Relaxed point defects in MgGeAl6P8 (Pm)

Each is one defect in a periodic cell, named by the atoms that it adds and removes. Nearby atoms may have rearranged, and its site needn't be the most stable one. Unless it was free, the lattice is the bulk crystal's, which may come from another functional.

Mg in place of one Al atom (Al59Ge10Mg11P80, charge -1), relaxed in r2SCAN:
160
Lattice="0 15.652 0 12.7472 7.826 6.7178 6.3781 7.826 -13.4163" pbc="T T T"
P 8.727 9.686 -11.185
Al 6.396 9.779 -11.214
Al 6.396 13.697 -11.214
P 8.727 13.791 -11.186
Al 6.393 17.626 -11.229
P 8.768 17.631 -11.243
Al 6.394 21.503 -11.229
P 8.769 21.498 -11.244
Al 9.546 9.753 -9.002
P 5.551 9.88 -9.01
P 5.552 13.6 -9.011
P 11.937 13.603 -9.025
Al 9.546 13.725 -9.003
Al 9.558 17.607 -9
P 5.57 17.702 -9.018
P 11.942 17.706 -9.015
P 5.572 21.429 -9.019
P 11.943 21.427 -9.016
Al 9.56 21.523 -9.001
P 11.936 25.531 -9.024
Ge 6.348 11.74 -7.915
P 8.725 11.739 -7.895
Ge 12.715 11.741 -7.922
P 15.261 15.651 -7.878
Ge 6.349 19.565 -7.912
P 8.726 19.565 -7.881
Ge 12.721 19.566 -7.908
P 15.099 19.564 -7.89
P 15.26 23.477 -7.878
P 15.1 27.39 -7.889
Mg 6.4 7.832 -7.804
Mg 6.4 15.646 -7.804
Mg 12.751 15.644 -7.802
P 8.91 15.668 -7.845
P 8.911 23.46 -7.845
Mg 12.751 23.488 -7.802
P 5.575 11.74 -5.688
P 11.944 11.74 -5.694
P 5.578 19.566 -5.687
P 11.944 19.566 -5.685
P 18.344 19.565 -5.687
P 18.323 27.392 -5.686
Al 3.159 3.913 -5.641
Al 3.221 7.829 -5.649
Al 3.159 11.739 -5.639
Al 9.526 11.739 -5.647
Al 3.222 15.649 -5.649
Al 15.958 15.649 -5.631
Al 9.597 15.662 -5.609
Al 9.528 19.565 -5.629
Al 15.935 19.565 -5.644
Al 9.597 23.468 -5.609
Al 15.958 23.482 -5.63
Al 15.906 27.391 -5.639
P 5.56 7.826 -5.441
P 18.287 15.643 -5.435
P 5.56 15.654 -5.44
P 11.937 15.655 -5.426
P 11.937 23.476 -5.425
P 18.287 23.488 -5.434
P 2.396 5.877 -4.561
P 2.395 17.601 -4.562
Al 6.386 5.851 -4.5
P 2.394 9.787 -4.542
Al 6.389 9.8 -4.513
P 8.767 9.789 -4.53
P 2.394 13.691 -4.543
Al 6.39 13.677 -4.513
P 8.767 13.689 -4.53
Al 12.759 13.671 -4.51
P 15.133 13.686 -4.534
Al 6.385 17.627 -4.499
P 8.766 17.618 -4.52
Al 12.771 17.632 -4.51
P 15.144 17.621 -4.541
P 8.766 21.512 -4.52
Al 12.773 21.497 -4.511
P 15.144 21.509 -4.541
P 15.133 25.444 -4.533
Al 12.758 25.459 -4.509
P 5.563 5.768 -2.301
Al 3.172 5.857 -2.31
Al 3.183 9.771 -2.295
Al 9.556 9.779 -2.289
P 5.566 9.877 -2.306
P 11.937 9.879 -2.301
P 5.567 13.603 -2.307
P 11.938 13.601 -2.302
Al 3.184 13.705 -2.296
Al 9.557 13.697 -2.289
Al 15.939 13.698 -2.296
Al 3.169 17.62 -2.31
Al 9.571 17.609 -2.288
Al 15.929 17.61 -2.297
P 5.56 17.712 -2.301
P 11.948 17.704 -2.305
P 11.95 21.429 -2.305
Al 9.573 21.519 -2.289
Al 15.93 21.517 -2.297
Al 15.937 25.43 -2.296
P 2.309 3.913 -1.278
P 2.534 7.821 -1.172
P 8.898 7.822 -1.17
P 2.358 11.739 -1.182
Ge 6.346 11.739 -1.203
P 8.726 11.738 -1.171
Ge 12.725 11.74 -1.199
P 15.104 11.738 -1.181
P 2.535 15.654 -1.172
P 8.898 15.653 -1.17
P 15.274 15.654 -1.181
Ge 6.377 19.565 -1.193
P 8.756 19.565 -1.18
Ge 12.723 19.566 -1.195
P 15.097 19.564 -1.174
P 15.274 23.473 -1.18
Mg 6.379 7.818 -1.086
Mg 6.379 15.661 -1.086
Mg 12.768 15.652 -1.091
Mg 12.768 23.48 -1.09
P 5.573 11.739 1.02
P 11.953 11.74 1.025
P 5.676 19.565 1.014
P 11.949 19.566 1.026
Mg 3.153 3.912 1.087
Al 3.204 7.83 1.099
Al 9.6 7.828 1.08
Al 3.157 11.738 1.075
Al 9.534 11.739 1.08
Al 3.204 15.647 1.099
Al 9.6 15.65 1.08
Al 9.527 19.565 1.082
P 5.555 7.822 1.278
P 5.554 15.656 1.278
P 11.938 15.653 1.27
P 11.938 23.478 1.27
Al 6.41 5.839 2.186
Al 6.384 9.794 2.19
P 8.761 9.787 2.172
Al 12.767 9.798 2.203
Al 6.384 13.683 2.19
P 8.761 13.691 2.172
Al 12.768 13.68 2.202
Al 6.409 17.639 2.186
P 8.787 17.601 2.184
Al 12.763 17.627 2.203
P 8.788 21.529 2.185
Al 12.764 21.503 2.203
Al 9.552 9.775 4.413
P 11.922 9.874 4.4
P 11.923 13.607 4.399
Al 9.553 13.701 4.413
Al 9.565 17.601 4.421
P 11.945 17.7 4.413
P 11.947 21.433 4.413
Al 9.567 21.528 4.422
Ge 12.723 11.74 5.486
Ge 12.727 19.566 5.511
Mg 12.773 15.642 5.628
Mg 12.774 23.49 5.628

Al in place of one Ge atom (Al61Ge9Mg10P80, charge -1), relaxed in r2SCAN:
160
Lattice="0 15.652 0 12.7472 7.826 6.7178 6.3781 7.826 -13.4163" pbc="T T T"
Al 6.389 9.797 -11.223
P 8.761 9.784 -11.247
Al 6.391 13.68 -11.224
P 8.762 13.694 -11.248
Al 6.393 17.626 -11.222
P 8.771 17.611 -11.24
Al 6.394 21.503 -11.222
P 8.771 21.518 -11.24
Al 9.585 9.77 -9.007
P 5.563 9.88 -9.017
P 5.564 13.6 -9.018
P 11.926 13.607 -9.021
Al 9.586 13.706 -9.008
Al 9.56 17.598 -8.994
P 5.561 17.704 -9.017
P 11.94 17.697 -9.007
P 5.564 21.428 -9.017
P 11.942 21.436 -9.008
Al 9.561 21.53 -8.995
P 11.924 25.525 -9.021
Ge 6.364 11.74 -7.918
P 8.73 11.739 -7.889
Al 12.723 11.739 -7.904
P 15.274 15.643 -7.879
P 8.882 15.651 -7.875
Ge 6.346 19.565 -7.915
P 8.724 19.564 -7.888
Ge 12.719 19.566 -7.919
P 15.098 19.564 -7.884
P 8.882 23.476 -7.875
P 15.273 23.484 -7.879
P 15.119 27.39 -7.875
Mg 6.381 7.827 -7.799
Mg 12.752 15.621 -7.81
Mg 6.381 15.651 -7.799
Mg 12.751 23.51 -7.81
P 5.575 11.74 -5.699
P 11.937 11.74 -5.665
P 5.573 19.566 -5.691
P 11.949 19.566 -5.692
P 18.319 19.566 -5.679
Al 15.911 27.391 -5.652
P 18.331 27.392 -5.671
Al 3.156 3.913 -5.64
Al 3.218 7.827 -5.634
Al 3.162 11.739 -5.643
Al 9.556 11.739 -5.63
Al 9.595 15.649 -5.632
Al 15.953 15.644 -5.626
Al 3.217 15.652 -5.634
Al 9.532 19.565 -5.636
Al 15.902 19.565 -5.631
Al 9.594 23.48 -5.631
Al 15.952 23.486 -5.627
P 5.554 7.828 -5.431
P 11.932 15.646 -5.428
P 5.554 15.652 -5.431
P 18.296 15.65 -5.425
P 11.932 23.484 -5.428
P 18.295 23.481 -5.425
Al 6.389 5.849 -4.513
P 2.388 5.864 -4.538
P 2.391 9.79 -4.542
Al 6.39 9.807 -4.515
P 8.76 9.787 -4.533
Al 12.741 13.649 -4.502
P 2.39 13.688 -4.542
Al 6.39 13.671 -4.515
P 8.76 13.69 -4.533
P 15.129 13.683 -4.53
P 2.388 17.613 -4.538
Al 6.388 17.629 -4.513
P 8.764 17.614 -4.533
Al 12.756 17.623 -4.511
P 15.135 17.614 -4.529
P 8.764 21.515 -4.534
Al 12.757 21.507 -4.511
P 15.135 21.516 -4.53
P 15.128 25.446 -4.53
Al 12.74 25.481 -4.502
P 5.564 5.771 -2.31
Al 3.185 5.87 -2.296
Al 3.18 9.778 -2.297
Al 9.56 9.776 -2.294
P 5.559 9.883 -2.313
P 11.939 9.87 -2.28
P 5.559 13.598 -2.314
P 11.942 13.611 -2.28
Al 3.181 13.697 -2.297
Al 9.562 13.7 -2.295
Al 15.929 13.694 -2.298
Al 3.184 17.606 -2.296
Al 9.556 17.608 -2.29
Al 15.933 17.606 -2.29
P 5.563 17.71 -2.309
P 11.937 17.702 -2.3
P 11.939 21.43 -2.3
Al 9.557 21.52 -2.292
Al 15.933 21.521 -2.29
Al 15.927 25.434 -2.298
P 2.35 3.912 -1.178
P 2.52 7.823 -1.177
P 8.901 7.821 -1.169
P 2.353 11.738 -1.179
Ge 6.346 11.74 -1.205
P 8.725 11.738 -1.177
Ge 12.714 11.74 -1.19
P 15.095 11.738 -1.171
P 15.274 15.649 -1.167
P 2.52 15.652 -1.177
P 8.901 15.653 -1.17
Ge 6.34 19.566 -1.188
P 8.72 19.564 -1.171
Ge 12.715 19.565 -1.197
P 15.094 19.564 -1.173
P 15.274 23.477 -1.168
Mg 6.392 7.83 -1.113
Mg 6.392 15.649 -1.114
Mg 12.764 15.655 -1.075
Mg 12.763 23.476 -1.076
P 5.575 3.914 1.032
P 5.574 11.74 1.019
P 11.942 11.74 1.035
P 11.941 19.566 1.026
Al 3.161 3.913 1.079
Al 3.224 7.825 1.073
Al 9.584 7.816 1.088
Al 3.156 11.738 1.075
Al 9.525 11.739 1.079
Al 3.223 15.653 1.074
Al 9.585 15.662 1.087
Al 9.515 19.564 1.088
P 5.563 7.839 1.233
P 5.562 15.641 1.232
P 11.927 15.656 1.286
P 11.927 23.475 1.285
Al 6.363 5.872 2.222
Al 6.379 9.796 2.196
P 8.76 9.786 2.178
Al 12.757 9.8 2.205
Al 6.38 13.682 2.195
P 8.76 13.692 2.178
Al 12.757 13.678 2.205
Al 6.362 17.605 2.222
P 8.752 17.612 2.185
Al 12.761 17.631 2.207
P 8.753 21.517 2.185
Al 12.761 21.499 2.206
Al 9.552 9.771 4.423
P 11.935 9.878 4.412
P 11.936 13.602 4.412
Al 9.552 13.705 4.423
Al 9.562 17.632 4.431
P 11.946 17.701 4.41
P 11.948 21.431 4.409
Al 9.564 21.496 4.431
Ge 12.718 11.739 5.515
Ge 12.719 19.566 5.516
Mg 12.757 15.654 5.629
Mg 12.757 23.477 5.629
